Relaxed surfaces of NiMo2S4 (P-3m1)

Miller indices refer to the conventional cell with roughly a = 3.2 Å, c = 12.1 Å. A slab's termination, or an adsorbate's site, needn't be the most stable one. Unless it was free, the lattice is the bulk crystal's, which may come from another functional.

A (0001) slab (2 Mo, 1 Ni and 4 S atoms), relaxed in r2SCAN+rVV10:
7
Lattice="3.2414 0 0 -1.6207 2.8071 0 0 0 23.6217" pbc="T T F"
S 1.621 0.936 7.287
Mo 0 0 8.815
S 1.621 0.936 10.396
Ni 0 0 11.811
S 0 1.871 13.225
Mo 0 0 14.807
S 0 1.871 16.335
